Relaxed structures: amorphous Ga35Al27Si20Sn18 oxide

A learned potential made each cell by melting and quenching, and DFT then relaxed it at 0 K.

A cell of the glass, with its volume free (Al10Ga12O61Si7Sn7), relaxed in r2SCAN+rVV10:
97
Lattice="10.4995 0 0 0 10.4995 0 0 0 10.4995" pbc="T T T"
Ga 10.428 9.542 0.106
Sn 3.953 6.533 0.266
O 9.669 3.309 0.567
Sn 7.42 6.746 0.601
O 2.933 8.116 0.593
O 9.19 0.282 0.716
O 6.311 4.327 1.045
O 3.504 0.071 1.345
O 6.623 10.191 1.368
O 8.508 8.366 1.537
O 1.504 4.214 1.593
O 8.906 5.908 1.593
Al 10.133 7.399 1.654
Si 8.206 10.031 1.728
Si 0.248 3.22 1.751
O 0.615 8.974 1.85
O 4.085 5.522 1.938
O 0.822 1.705 2.025
Ga 2.495 8.94 2.133
Al 5.095 10.348 2.152
O 6.368 6.705 2.439
Ga 3.015 4.105 2.628
Al 5.753 4.825 2.607
O 4.657 8.722 2.893
O 0.247 6.394 3
O 4.72 3.448 3.062
O 9.932 3.711 3.19
Al 8.941 5.291 3.25
O 8.668 10.473 3.22
Si 1.511 1.27 3.429
O 5.195 0.887 3.549
O 7.24 4.565 3.637
Si 5.821 7.767 3.552
O 2.199 10.3 3.585
O 2.611 2.411 3.784
O 2.276 7.842 3.919
O 2.445 5.169 4.079
Si 1.424 6.453 4.087
O 6.77 8.89 4.272
Al 4.345 2.3 4.422
O 0.356 1.219 4.542
O 8.724 6.288 4.743
O 5.548 6.666 4.778
Al 1.569 9.217 4.834
Ga 10.153 2.834 4.882
O 10.435 8.671 5.007
Sn 8.687 9.722 5.016
Ga 5.642 10.357 5.055
Ga 7.105 5.453 5.262
O 7.267 0.564 5.607
O 4.404 3.743 5.577
O 0.864 6.246 5.576
O 4.27 1.098 5.808
O 8.77 3.157 6.037
O 0.764 3.699 6.129
Sn 2.598 4.676 6.085
Al 9.824 7.057 6.155
O 4.636 9.102 6.153
Ga 4.961 7.283 6.523
O 1.977 9.883 6.457
O 9.646 0.429 6.629
O 8.614 8.413 6.576
Al 3.632 10.382 6.849
O 6.569 4.918 6.927
O 3.521 6.253 6.868
Sn 8.035 1.573 7.178
O 9.084 5.723 7.194
Al 9.915 4.136 7.31
Ga 5.079 3.787 7.386
O 6.156 2.247 7.634
O 6.453 7.376 7.561
O 0.537 7.667 7.605
O 3.118 3.546 7.697
Sn 0.338 9.665 7.692
Al 7.538 5.958 8.141
Ga 7.782 8.732 8.252
O 7.091 10.47 8.334
O 9.229 2.79 8.455
O 4.029 0.212 8.552
O 0.541 4.752 8.597
Ga 5.737 0.983 8.959
O 9.409 9.524 8.995
Ga 0.808 6.558 9.075
Ga 2.172 4.007 9.195
O 5.161 4.276 9.25
O 8.138 7.257 9.318
O 7.996 4.842 9.527
O 1.362 10.211 9.463
O 2.529 5.786 9.635
Si 8.603 3.385 9.868
Sn 2.916 0.837 10.131
O 7.266 2.465 10.098
O 1.995 2.511 10.16
O 5.701 7.124 10.231
O 4.924 1.919 10.397
Si 5.867 3.341 10.362
O 0.129 7.448 10.469

A cell of the glass, with its volume free (Al10Ga14O64Si8Sn6), relaxed in r2SCAN+rVV10:
102
Lattice="10.8837 0 0 0 10.8837 0 0 0 10.8837" pbc="T T T"
O 0.844 2.366 0.06
O 6.731 4.255 0.124
O 4.027 7.064 0.067
Ga 0.422 8.743 0.294
O 8.136 9.256 0.448
O 8.559 2.352 0.62
O 0.659 7 0.735
O 1.925 9.71 0.694
Sn 6.955 6.166 0.847
O 4.095 3.232 1.151
Al 4.084 1.436 1.39
O 10.442 9.913 1.4
O 6.136 7.835 1.639
Al 1.274 2.344 1.702
O 8.571 5.846 1.832
Si 8.923 9.592 1.797
Ga 4.244 7.39 1.93
O 2.469 1.079 2.106
Al 9.126 1.789 2.115
O 5.182 5.494 2.157
O 3.83 9.207 2.21
O 5.393 0.8 2.34
O 2.728 6.151 2.315
Si 1.192 6.797 2.265
O 8.426 0.157 2.437
Al 3.523 4.474 2.438
O 1.868 3.776 2.503
O 10.649 2.442 2.652
Sn 1.952 10.006 2.808
O 8.761 8.394 2.911
O 1.282 8.182 3.041
O 0.057 5.923 3.091
Ga 6.89 8.155 3.319
O 8.067 2.316 3.43
Ga 4.792 10.202 3.418
Ga 6.906 0.782 3.538
Al 9.109 6.405 3.492
Ga 0.266 4.094 3.57
O 4.805 7.464 4.016
O 6.5 9.795 3.978
O 4.149 4.103 4.134
O 7.343 6.556 4.087
O 0.471 10.508 4.061
O 9.286 4.555 4.31
Sn 5.616 5.577 4.273
O 3.308 10.453 4.406
Si 8.171 3.401 4.644
O 6.644 3.933 4.677
O 5.783 1.145 4.952
Ga 4.933 2.709 5.231
O 1.104 4.18 5.213
O 9.5 7.132 5.308
Si 0.501 10.842 5.631
O 0.202 1.552 5.769
O 2.367 7.04 5.8
Ga 4.055 7.595 5.755
O 3.331 1.851 5.942
O 8.478 2.672 6.038
Al 3.457 0.027 6.163
Al 1.808 5.5 6.215
O 5.13 6.042 6.262
Sn 1.602 2.691 6.535
O 10.192 10.028 6.54
O 1.791 10.505 6.528
O 4.344 9.262 6.552
Ga 9.531 5.817 6.668
Sn 8.792 8.553 6.673
O 6.921 8.044 6.876
O 5.616 3.185 6.987
O 2.872 4.331 6.995
O 7.821 5.215 7.135
O 0.391 5.629 7.268
Ga 7.454 3.36 7.355
O 4.292 0.252 7.905
Al 4.301 3.965 7.863
Sn 6.348 6.43 7.932
O 9.548 7.213 7.997
Si 4.664 9.464 8.193
O 0.882 2.909 8.335
O 4.724 7.659 8.402
O 8.52 9.641 8.415
Ga 0.483 7.128 8.482
Ga 10.244 10.325 8.553
O 8.189 3.232 8.985
O 5.145 5.068 8.964
O 2.196 6.762 8.972
O 1.608 0.518 9.203
O 3.996 2.792 9.151
O 5.899 9.878 9.184
O 10.041 1.059 9.269
Al 4.861 1.205 9.292
O 0.278 8.849 9.32
O 3.307 9.185 9.271
Si 0.613 1.783 9.466
Si 3.49 7.508 9.538
Ga 7.396 8.956 9.73
O 7.102 7.044 9.813
O 6.206 1.994 10.152
Al 2.623 10.515 10.239
Si 7.57 2.885 10.404
Ga 4.971 3.768 10.456
O 3.993 0.611 10.722

A cell of the glass, with its volume free (Al10Ga12O61Si7Sn7), relaxed in r2SCAN+rVV10:
97
Lattice="10.4438 0 0 0 10.4438 0 0 0 10.4438" pbc="T T T"
O 9.346 9.644 0.125
O 2.092 4.565 0.188
Sn 6.387 3.682 0.366
O 4.347 0.149 0.506
O 8.274 4.393 0.555
Ga 3.146 3.116 0.701
Sn 6.485 8.206 0.654
Al 8.247 0.73 0.78
O 1.521 10.414 0.843
Al 0.684 1.508 0.852
O 8.126 7.066 0.975
Al 0.281 9.175 1.11
Al 3.029 9.308 1.056
O 1.498 7.902 1.186
O 7.06 2.003 1.271
O 4.792 2.735 1.345
O 6.901 10.04 1.293
Sn 1.224 5.943 1.407
Al 5.538 1.013 1.525
O 3.441 5.805 1.725
O 4.737 8.164 1.689
O 6.259 5.227 1.804
O 9.663 1.197 1.872
O 1.828 2.456 1.904
Ga 8.208 5.508 2.135
O 10.051 5.328 2.265
Sn 4.969 6.255 2.946
O 0.014 9.321 2.893
O 2.931 9.337 2.925
O 4.968 0.486 3.092
O 6.51 7.724 3.383
Al 10.067 0.506 3.47
Si 2.038 2.592 3.545
Ga 4.74 8.928 3.506
O 1.418 6.662 3.631
Ga 1.525 8.515 3.739
O 1.501 4.066 3.935
O 3.585 2.625 3.969
O 8.036 5.653 4.019
O 1.159 1.307 4.098
O 4.044 7.35 4.416
O 5.131 5.065 4.543
Si 4.775 0.809 4.691
O 9.107 3.168 4.702
Si 1.257 5.46 4.724
Ga 7.722 7.47 4.751
O 9.038 0.643 4.856
O 5.502 9.767 5.029
Si 8.822 4.703 5.09
O 9.403 8.022 5.144
Ga 4.795 3.402 5.193
O 5.803 1.918 5.274
O 10.252 5.358 5.424
O 3.379 0.594 5.452
O 1.197 9.234 5.528
Si 9.265 1.933 5.791
Ga 4.105 5.988 5.892
Al 1.717 0.547 5.97
O 2.262 5.718 5.969
O 7.81 4.769 6.352
Si 10.388 8.42 6.359
O 0.33 1.797 6.474
O 7.04 7.773 6.462
Ga 5.984 9.303 6.688
O 4.425 4.138 6.813
O 8.291 2.386 7.044
O 7.178 0.067 7.303
O 4.79 6.881 7.323
O 0.409 7.212 7.298
O 9.928 9.613 7.366
O 2.105 0.692 7.732
Si 8.234 4.136 7.827
O 2.068 3.78 7.934
O 4.6 9.325 7.878
Al 6.884 1.677 8.079
O 9.843 4.259 8.101
Ga 6.501 6.876 8.07
O 5.058 1.772 8.248
Sn 1.071 5.541 8.156
Ga 1.044 2.234 8.286
Al 3.912 3.298 8.298
O 7.809 5.709 8.578
Al 3.883 7.834 8.628
Sn 8.538 9.757 8.677
O 7.081 3.373 8.78
O 2.757 6.452 8.874
Sn 3.684 0.346 8.988
O 7.22 8.333 9.145
O 7.83 0.972 9.492
O 2.957 2.179 9.575
O 4.699 4.274 9.668
O 3.006 8.954 9.699
O 0.09 1.99 9.779
O 5.187 7.06 9.807
O 0.189 6.204 9.934
Ga 8.869 5.903 10.07
Ga 3.763 5.75 10.294

A cell of the glass, with its volume free (Al10Ga14O64Si7Sn7), relaxed in r2SCAN+rVV10:
102
Lattice="10.6945 0 0 0 10.6945 0 0 0 10.6945" pbc="T T T"
Ga 3.247 4.817 0.293
O 1.535 5.315 0.257
O 5.826 7.471 0.395
Si 5.806 3.306 0.687
Al 3.02 0.202 0.804
O 0.045 2.924 0.785
O 6.281 4.862 0.775
Al 8.793 6.101 0.841
O 10.314 6.964 0.791
O 4.574 10.061 0.851
Al 7.771 0.831 1.014
O 4.208 3.378 1.177
Ga 0.456 8.765 1.18
O 6.561 2.201 1.709
O 1.773 10.024 1.706
O 8.819 4.703 1.909
O 3.582 5.943 1.916
Ga 5.277 6.747 1.957
O 7.965 7.164 1.974
O 7.176 10.095 1.979
Al 9.78 3.223 2.196
O 3.58 1.092 2.321
O 9.776 9.419 2.326
O 8.871 1.609 2.37
Al 8.123 8.746 2.667
Sn 5.278 10.287 2.83
Ga 3.77 2.827 3.027
O 5.067 8.299 3.058
O 0.732 1.45 3.2
O 2.29 4.01 3.198
Si 2.693 5.635 3.269
Ga 7.949 5.736 3.333
Ga 2.133 0.19 3.406
O 1.381 6.574 3.36
Ga 9.934 0.328 3.46
O 6.092 6.052 3.478
Ga 6.931 2.487 3.718
O 10.459 3.773 3.733
O 5.249 3.381 3.982
O 6.254 0.73 4.221
O 3.681 10.119 4.167
Al 1.18 2.801 4.299
O 7.318 8.435 4.29
O 7.709 4.23 4.395
O 9.201 6.749 4.381
O 3.62 5.86 4.55
O 0.94 9.982 4.489
Al 5.771 7.528 4.554
O 2.783 2.088 4.721
Ga 0.293 6.504 4.778
O 8.406 1.974 4.894
O 9.033 10.221 4.902
Ga 5.002 4.832 5.24
Sn 9.354 3.666 5.441
Sn 8.748 8.34 5.734
O 5.103 8.734 5.819
Si 3.936 9.873 5.765
O 0.249 2.415 5.863
O 0.166 8.029 5.939
O 0.132 5.144 6.007
O 5.846 6.374 5.968
Si 1.069 9.407 6.001
Sn 7.626 0.612 6.102
Al 3.571 2.069 6.319
O 2.628 9.059 6.289
O 4.349 0.529 6.467
O 4.304 3.654 6.602
O 6.581 1.981 7.095
O 7.73 9.554 7.109
O 0.504 10.376 7.118
O 8.715 6.951 7.187
Al 0.219 1.379 7.297
O 8.809 4.119 7.309
O 3.407 6.15 7.391
O 2.239 1.833 7.504
Sn 4.78 7.496 7.452
Ga 9.955 5.593 7.583
O 9.1 1.123 7.687
Ga 4.162 4.681 8.225
Sn 7.273 3.23 8.445
O 6.137 4.859 8.43
O 4.258 9.073 8.607
O 6.39 7.585 8.732
Ga 8.295 7.583 8.861
O 0.445 2.193 9.018
O 0.136 6.284 8.95
Ga 8.594 10.513 8.964
Si 2.173 2.204 9.082
O 2.942 3.602 9.305
O 9.238 8.933 9.554
O 8.758 3.354 9.789
O 6.005 2.625 9.942
O 4.356 5.72 9.86
Al 6.174 5.971 9.958
O 8.048 6.12 9.969
Sn 5.588 9.17 10.033
O 2.573 1.093 10.134
O 7.001 10.608 10.067
Si 9.956 2.379 10.211
Si 0.826 6.62 10.368
O 9.218 0.924 10.518
O 1.542 8.082 10.53

A cell of the glass, with its volume free (Al10Ga12O61Si8Sn6), relaxed in r2SCAN+rVV10:
97
Lattice="10.4936 0 0 0 10.4936 0 0 0 10.4936" pbc="T T T"
O 2.692 3.548 0.117
Sn 9.193 0.805 0.162
Si 1.068 3.26 0.304
O 4.72 1.622 0.359
O 9.164 6.892 0.432
O 0.407 1.757 0.641
Sn 7.057 3.763 0.614
O 0.096 4.616 0.585
O 6.723 7.428 0.746
O 5.26 4.499 0.757
O 1.211 6.999 0.758
Ga 1.736 8.9 1.012
O 3.548 9.595 0.956
O 7.619 1.953 1.102
Sn 4.955 6.35 1.437
Si 4.141 0.557 1.478
Al 3.363 3.557 1.787
O 8.36 10.226 1.766
O 8.171 4.818 2.012
O 2.932 1.459 2.055
O 3.235 5.422 2.127
Ga 7.948 6.734 2.071
O 0.653 10.029 2.061
O 1.428 3.428 2.167
O 5.417 0.139 2.331
Al 7.01 0.748 2.304
Al 1.68 6.247 2.34
Ga 1.155 1.4 2.629
O 2.262 7.858 2.732
Sn 9.908 4.001 2.919
O 9.883 1.966 2.996
O 4.626 3.189 2.963
O 6.126 6.538 3.03
Ga 9.595 9.627 3.053
O 0.146 5.926 3.182
O 8.898 7.915 3.166
O 7.196 1.048 3.975
O 2.834 9.923 4.081
O 8.413 3.47 4.315
Si 2.212 8.454 4.251
Si 4.524 3.351 4.549
O 1.721 1.731 4.598
Al 9.63 7.122 4.646
O 9.705 0.075 4.699
O 0.591 8.436 4.69
Ga 8.763 1.693 4.834
O 0.41 3.976 4.787
Ga 6.323 5.899 4.787
O 8.184 5.987 4.779
O 3.068 3.982 4.932
O 5.674 4.254 5.168
O 3.11 7.521 5.199
O 4.521 1.787 5.259
Si 1.705 3.216 5.319
Ga 2.985 0.631 5.432
Ga 6.101 0.787 5.438
Sn 9.111 4.486 5.866
O 8.799 8.41 5.897
O 5.698 9.567 5.858
O 10.276 6.106 6.109
O 5.888 7.094 6.12
Al 10.202 9.531 6.065
Ga 4.309 8.355 6.284
O 7.48 1.342 6.461
O 9.537 2.655 6.618
Ga 7.106 8.441 6.63
O 2.971 9.922 6.833
O 1.697 2.907 6.903
O 0.464 0.384 7.239
O 7.628 4.171 7.196
O 0.47 8.447 7.338
Al 10.174 6.94 7.62
Al 0.199 2.079 7.811
Al 7.814 2.403 7.83
Al 1.573 9.656 7.927
O 4.016 7.828 8.058
O 8.45 6.795 8.176
O 3.887 2.193 8.328
O 3.262 5.266 8.34
Al 7.385 5.379 8.421
O 6.978 9.015 8.353
Ga 2.718 3.55 8.549
O 5.826 5.952 8.793
Si 4.293 6.373 8.797
O 9.142 1.755 8.893
O 0.408 6.107 8.926
O 6.452 2.236 9.008
O 4.948 10.386 9.005
O 0.921 3.097 9.115
Si 5.01 1.488 9.232
Ga 3.9 9.051 9.586
O 1.996 9.303 9.58
O 8.112 4.482 9.702
Sn 7.981 8.139 9.751
O 9.44 9.495 9.897
O 4.038 7.131 10.32
Si 0.042 6.142 10.456

A cell of the glass, with its volume free (Al10Ga14O64Si7Sn7), relaxed in r2SCAN+rVV10:
102
Lattice="10.7165 0 0 0 10.7165 0 0 0 10.7165" pbc="T T T"
Si 6.01 1.291 0.069
Ga 6.116 7.314 0.085
O 4.292 7.83 0.072
Al 2.938 1.463 0.22
O 0.043 5.172 0.328
Ga 10.7 7.151 0.44
O 4.581 1.785 0.681
O 1.827 7.409 0.67
O 7.466 8.432 0.842
O 9.827 2.241 0.886
O 1.754 2.223 1.298
O 5.861 5.988 1.323
O 6.983 1.166 1.39
Al 4.823 4.545 1.386
Sn 3.079 8.856 1.421
Al 8.747 0.909 1.592
Sn 0.177 3.722 1.804
Ga 7.483 5.109 1.872
O 3.265 4.869 2.048
O 10.005 7.627 2.156
O 9.173 9.977 2.232
O 6.173 3.729 2.276
O 1.601 9.792 2.262
O 4.616 9.757 2.257
O 9.204 4.645 2.483
Al 8.263 8.378 2.528
O 0.886 5.599 2.92
O 7.772 6.686 2.934
Ga 1.627 1.392 2.994
Ga 6.691 2.13 3.004
Al 0.072 9.513 3.016
O 3.094 7.317 3.145
O 8.519 1.792 3.242
Si 2.505 5.719 3.18
Al 9.834 6.144 3.223
Si 4.521 0.106 3.484
O 3.338 1.173 3.46
O 0.541 2.865 3.593
O 0.31 0.406 3.807
O 5.881 0.819 3.892
O 8.069 8.612 4.446
O 10.678 8.688 4.548
Ga 4.021 7.847 4.645
O 2.842 5.212 4.675
O 4.298 9.749 4.747
Sn 9.77 1.573 4.814
O 7.032 4.902 4.871
O 9.353 6.348 4.865
Ga 7.388 6.747 4.924
O 5.473 7.145 5.391
Si 9.373 9.056 5.437
O 5.943 2.743 5.741
O 9.138 10.616 5.792
O 8.577 2.922 5.891
O 0.144 4.521 5.868
Si 7.164 3.805 5.988
Al 1.856 4.716 6.001
O 2.96 8.344 6.183
Ga 10.377 6.354 6.341
O 3.584 1.463 6.419
O 0.148 1.989 6.516
Sn 3.987 10.122 6.689
O 1.509 6.345 6.757
O 9.708 8.145 6.85
Si 5.037 2.119 6.908
O 7.368 7.045 6.857
Ga 9.852 3.613 7.12
O 5.668 0.64 7.342
O 2.328 3.629 7.254
Al 5.664 7.114 7.316
Si 2.681 7.257 7.367
O 7.262 4.261 7.537
Sn 1.75 1.727 7.619
O 4.023 6.411 7.642
O 5.222 8.868 7.688
O 2.25 10.461 7.679
O 9.511 5.594 7.854
O 4.855 3.286 8.015
Al 8.563 7.361 8.118
Ga 6.433 10.052 8.489
O 2.197 8.006 8.746
O 7.925 9.01 8.707
Ga 3.318 3.932 8.939
O 9.751 3.212 8.95
O 0.407 0.849 9.066
O 6.294 6.503 9.098
Sn 6.392 4.264 9.308
O 2.701 2.195 9.355
O 2.228 5.275 9.418
Sn 1.33 9.784 9.366
Ga 9.464 5.029 9.705
O 6.709 2.327 9.754
O 9.253 7.026 9.835
Al 9.804 1.701 9.9
Ga 2.979 6.696 10.115
O 5.851 10.55 10.104
O 4.646 4.395 10.333
O 10.604 9.006 10.437
Ga 8.713 9.25 10.379
O 8.793 0.373 10.482
O 7.861 4.719 10.649
O 2.726 10.391 10.651
